Relaxed structures: Pnma CaTiO3(001) on F-43m ScPdSb(110)

2 cells of CaTiO3(001) on 3 of ScPdSb(110), with [010] along [1-1-2]; the film is strained by +1.7% and +0.7% in the plane and −0.8% along its normal. The learned potential PET-MAD placed the film on the substrate, for up to three pairs of terminations. DFT then relaxed up to 6 Å on each side of the interface, with the rest of the substrate held and the rest of the film rigid, and the same atoms of each slab alone.

The interface (28 Ca, 84 O, 30 Pd, 30 Sb, 30 Sc and 28 Ti atoms), relaxed in r2SCAN+rVV10:
230
Lattice="4.4745 6.3279 0 -8.949 6.3279 0 0 0 53.76" pbc="T T F"
Sb -6.704 6.231 6.968
Sb -2.229 6.231 6.968
Sb 2.246 6.231 6.968
Pd 0.005 1.503 7.234
Pd -4.469 7.831 7.234
Pd 0.005 7.831 7.234
Sc -2.232 3.106 7.254
Sc -6.707 9.434 7.254
Sc -2.232 9.434 7.254
Sc -4.471 6.318 9.327
Sc 0.003 6.318 9.327
Sc -4.471 12.646 9.327
Sb -4.473 3.171 9.354
Sb 0.001 3.171 9.354
Pd -2.237 4.744 9.39
Pd 2.237 4.744 9.39
Sb -4.473 9.499 9.354
Pd -2.237 11.072 9.39
Pd 0 1.582 11.595
Sc -2.237 3.164 11.595
Sc 2.237 3.164 11.595
Sb -6.712 6.328 11.595
Sb -2.237 6.328 11.595
Sb 2.237 6.328 11.595
Pd -4.474 7.91 11.595
Pd 0 7.91 11.595
Sc -2.237 9.492 11.595
Sc 0 0 13.832
Sb -4.475 3.164 13.832
Sb 0 3.164 13.832
Pd -6.712 4.746 13.832
Pd -2.237 4.746 13.832
Pd 2.237 4.746 13.832
Sc -4.474 6.328 13.832
Sc 0 6.328 13.832
Sb -4.474 9.492 13.832
Pd 0 1.582 16.07
Sc -2.237 3.164 16.07
Sc 2.237 3.164 16.07
Sb -6.712 6.328 16.07
Sb -2.237 6.328 16.07
Sb 2.237 6.328 16.07
Pd -4.474 7.91 16.07
Pd 0 7.91 16.07
Sc -2.237 9.492 16.07
Sc 0 0 18.307
Sb -4.475 3.164 18.307
Sb 0 3.164 18.307
Pd -6.712 4.746 18.307
Pd -2.237 4.746 18.307
Pd 2.237 4.746 18.307
Sc -4.474 6.328 18.307
Sc 0 6.328 18.307
Sb -4.474 9.492 18.307
Pd 0 1.582 20.544
Sc -2.237 3.164 20.544
Sc 2.237 3.164 20.544
Sb -6.712 6.328 20.544
Sb -2.237 6.328 20.544
Sb 2.237 6.328 20.544
Pd -4.474 7.91 20.544
Pd 0 7.91 20.544
Sc -2.237 9.492 20.544
Sb -4.478 3.181 22.736
Pd -2.231 4.734 22.729
Sc 0.021 6.304 22.742
Sb 0.015 3.143 22.779
Pd 2.248 4.725 22.784
Pd -6.702 4.774 22.785
Sc -4.481 6.361 22.802
Sb -4.459 9.498 22.791
Sc -4.471 12.647 22.8
Sc -2.231 3.082 24.907
Sb -2.218 6.35 24.892
Pd 0.023 7.876 24.903
Pd 0.004 1.532 25.022
Sb -6.658 6.364 25.048
Sc -2.183 9.518 25.026
Sb 2.225 6.278 25.052
Pd -4.43 7.966 25.076
Sc -6.706 9.46 25.066
Pd -2.22 4.601 26.946
Pd -6.582 4.674 27.059
Pd 2.204 4.592 27.173
Sb 0.111 9.393 27.205
Sb -0.083 3.094 27.29
Sc -0.223 6.449 27.307
Sc -0.023 0.048 27.397
Sc -3.911 6.565 27.426
Sb -4.385 9.552 27.413
O -1.989 6.92 28.37
O -5.214 5.992 28.816
O -7.679 6.96 28.76
O 0.723 5.812 28.97
O 3.264 6.568 29.321
Ti 0.052 1.56 29.912
Ca -5.867 8.01 29.911
O -1.344 9.65 29.907
Ti 2.108 4.888 29.996
Ca -1.306 4.995 30.011
Ca 1.316 7.87 30.033
Ti -2.156 7.968 30.026
Ti -4.538 4.886 30.142
Ca -3.169 11.153 30.09
O 1.23 3.227 30.279
O -3.264 6.299 30.503
O -3.247 3.692 30.901
O -5.261 10.561 30.938
O -0.765 7.265 30.98
O -7.934 6.87 31.222
O -1.161 2.139 31.326
O -3.199 8.803 31.443
O 1.497 5.774 31.508
O -5.609 5.332 31.562
O -5.662 8.004 32.245
O -1.008 4.781 32.251
Ti -2.291 3.291 32.603
Ca 0.897 3.357 32.638
Ca 3.509 6.337 32.6
Ca -1.07 9.451 32.594
Ti -4.558 9.619 32.589
Ti -0.045 6.426 32.683
Ti -6.785 6.485 32.71
Ca -3.651 6.64 32.735
O 0.985 8.099 32.935
O -3.46 11.205 32.98
O -3.427 4.44 33.66
O -1.52 7.149 33.67
O -6.018 10.328 33.671
O -7.893 7.604 33.768
O -1.173 2.836 34.111
O -3.771 8.701 34.137
O 0.705 5.578 34.188
O -5.653 6.047 34.199
O 3.214 6.511 34.891
O -1.26 9.675 34.891
Ca -1.358 4.995 35.231
Ca -5.833 8.158 35.231
Ti -0.051 1.7 35.282
Ti -4.526 4.864 35.282
Ti 2.187 4.864 35.282
Ca 1.256 7.896 35.335
Ti -2.287 8.028 35.282
Ca -3.219 11.06 35.335
O 1.158 3.217 35.672
O -3.317 6.381 35.672
O -3.404 3.697 36.39
O -7.879 6.862 36.39
O -0.811 7.354 36.387
O -5.286 10.518 36.387
O -1.168 2.119 36.835
O -5.642 5.283 36.835
O 1.423 5.775 36.838
O -3.052 8.939 36.838
O -1.08 4.799 37.555
O -5.555 7.963 37.555
Ti -2.289 3.283 37.944
Ca 3.492 6.316 37.892
Ti -6.763 6.447 37.944
Ti -0.051 6.447 37.945
Ca -0.983 9.48 37.892
Ti -4.525 9.611 37.945
Ca 0.878 3.414 37.995
Ca -3.597 6.578 37.995
O 0.977 8.093 38.335
O -3.497 11.257 38.335
O -1.527 7.119 39.05
O -6.002 10.283 39.05
O -3.413 4.446 39.053
O -7.888 7.61 39.053
O -1.173 2.863 39.496
O 0.71 5.532 39.498
O -5.648 6.027 39.496
O -3.764 8.696 39.498
O 3.214 6.511 40.213
O -1.26 9.675 40.213
Ti -0.051 1.7 40.604
Ti -4.526 4.864 40.604
Ti 2.187 4.864 40.604
Ca -1.358 4.995 40.553
Ti -2.287 8.028 40.604
Ca -5.833 8.158 40.553
Ca 1.256 7.896 40.657
Ca -3.219 11.06 40.657
O 1.158 3.217 40.994
O -3.317 6.381 40.994
O -3.404 3.697 41.712
O -7.879 6.862 41.712
O -0.811 7.354 41.709
O -5.286 10.518 41.709
O -1.167 2.118 42.161
O -5.642 5.282 42.161
O 1.422 5.772 42.163
O -3.052 8.936 42.163
O -1.072 4.789 42.906
O -5.547 7.953 42.906
Ca 3.514 6.301 43.2
Ca -0.96 9.466 43.2
Ti -2.228 3.251 43.293
Ca 0.89 3.412 43.282
Ti -6.702 6.415 43.293
Ti 0.016 6.421 43.297
Ca -3.584 6.576 43.282
Ti -4.458 9.585 43.297
O 0.949 8.107 43.641
O -3.525 11.271 43.641
O -3.544 4.458 44.262
O -1.577 7.233 44.264
O -8.018 7.622 44.262
O -6.051 10.397 44.264
O -1.321 2.829 44.866
O 0.701 5.681 44.864
O -5.796 5.993 44.866
O -3.774 8.845 44.864
Ti 0.192 1.581 45.889
Ti -4.282 4.745 45.889
Ti 2.382 4.676 45.888
O 3.166 6.544 45.852
Ti -2.092 7.839 45.888
Ca 1.223 7.924 45.924
O -1.308 9.708 45.852
Ca -3.252 11.088 45.924
Ca -1.059 4.789 46.123
Ca -5.534 7.953 46.123
O 0.922 3.385 46.274
O -3.552 6.549 46.274
O -3.134 3.805 46.825
O -7.609 6.969 46.825
O -0.824 7.072 46.824
O -5.298 10.236 46.824

The strained slab of Pnma CaTiO3(001) alone (28 Ca, 84 O and 28 Ti atoms), relaxed in r2SCAN+rVV10:
140
Lattice="4.4745 6.3279 0 -8.949 6.3279 0 0 0 32" pbc="T T F"
O -1.381 2.721 7.12
O 0.787 5.786 7.12
O -5.856 5.885 7.12
O -3.688 8.95 7.12
O 3.513 6.305 7.692
O -0.962 9.469 7.692
Ca 1.02 8.068 7.837
Ca -3.455 11.232 7.837
Ca -1.267 4.939 8.032
Ca -5.741 8.103 8.032
Ti -0.236 1.785 8.062
O 1.251 3.158 8.107
Ti -4.711 4.949 8.062
Ti 2.05 5.018 8.063
O -3.223 6.322 8.107
Ti -2.425 8.182 8.063
O -3.196 3.715 9.072
O -7.671 6.879 9.072
O -0.756 7.166 9.072
O -5.231 10.33 9.072
O -0.986 2.076 9.682
O -5.46 5.24 9.682
O 1.526 5.627 9.684
O -2.948 8.791 9.684
O -0.997 4.747 10.312
O -5.472 7.911 10.312
Ti -2.291 3.3 10.657
Ca 0.908 3.401 10.735
Ca 3.539 6.287 10.658
Ti -6.765 6.464 10.657
Ti -0.061 6.453 10.659
Ca -3.566 6.565 10.735
Ca -0.935 9.451 10.658
Ti -4.535 9.617 10.659
O 1.017 8.069 11.026
O -3.457 11.233 11.026
O -3.372 4.422 11.764
O -1.482 7.095 11.764
O -7.846 7.586 11.764
O -5.957 10.259 11.764
O -1.139 2.838 12.25
O 0.757 5.517 12.251
O -5.613 6.002 12.25
O -3.718 8.681 12.251
O 3.243 6.497 12.941
O -1.232 9.661 12.941
Ti -0.023 1.686 13.332
Ti -4.497 4.85 13.332
Ti 2.216 4.85 13.332
Ca -1.33 4.98 13.281
Ti -2.259 8.014 13.332
Ca -5.804 8.144 13.281
Ca 1.285 7.882 13.385
Ca -3.19 11.046 13.385
O 1.186 3.203 13.722
O -3.288 6.367 13.722
O -3.375 3.683 14.44
O -7.85 6.847 14.44
O -0.783 7.34 14.437
O -5.257 10.504 14.437
O -1.139 2.105 14.885
O -5.614 5.269 14.885
O 1.451 5.761 14.888
O -3.023 8.925 14.888
O -1.052 4.785 15.605
O -5.526 7.949 15.605
Ca 3.52 6.302 15.942
Ca -0.954 9.466 15.942
Ti -2.26 3.269 15.994
Ca 0.907 3.4 16.045
Ti -6.735 6.433 15.994
Ti -0.022 6.433 15.995
Ca -3.568 6.564 16.045
Ti -4.497 9.597 15.995
O 1.006 8.079 16.385
O -3.469 11.242 16.385
O -3.384 4.432 17.103
O -1.498 7.104 17.1
O -7.859 7.596 17.103
O -5.973 10.268 17.1
O -1.145 2.849 17.546
O 0.739 5.518 17.548
O -5.619 6.013 17.546
O -3.736 8.682 17.548
O 3.243 6.497 18.263
O -1.232 9.661 18.263
Ca -1.33 4.98 18.603
Ca -5.804 8.144 18.603
Ti -0.023 1.686 18.654
Ti -4.497 4.85 18.654
Ti 2.216 4.85 18.654
Ca 1.285 7.882 18.707
Ti -2.259 8.014 18.654
Ca -3.19 11.046 18.707
O 1.186 3.203 19.044
O -3.288 6.367 19.044
O -3.375 3.683 19.762
O -7.85 6.847 19.762
O -0.783 7.34 19.759
O -5.257 10.504 19.759
O -1.139 2.104 20.211
O -5.613 5.268 20.211
O 1.451 5.758 20.213
O -3.024 8.922 20.213
O -1.043 4.775 20.956
O -5.518 7.939 20.956
Ca 3.543 6.287 21.25
Ca -0.931 9.451 21.25
Ti -2.199 3.237 21.343
Ca 0.919 3.398 21.332
Ti -6.674 6.401 21.343
Ti 0.045 6.407 21.347
Ca -3.556 6.562 21.332
Ti -4.43 9.571 21.347
O 0.978 8.092 21.691
O -3.497 11.257 21.691
O -3.515 4.444 22.312
O -1.548 7.219 22.314
O -7.99 7.608 22.312
O -6.023 10.383 22.314
O -1.293 2.815 22.916
O 0.729 5.667 22.914
O -5.767 5.979 22.916
O -3.745 8.831 22.914
Ti 0.221 1.567 23.939
Ti -4.254 4.731 23.939
Ti 2.411 4.662 23.938
O 3.195 6.53 23.902
Ti -2.063 7.825 23.938
O -1.28 9.694 23.902
Ca 1.251 7.91 23.974
Ca -3.223 11.074 23.974
Ca -1.031 4.775 24.173
Ca -5.505 7.939 24.173
O 0.951 3.371 24.324
O -3.524 6.535 24.324
O -3.106 3.791 24.875
O -7.58 6.955 24.875
O -0.795 7.058 24.874
O -5.269 10.222 24.874
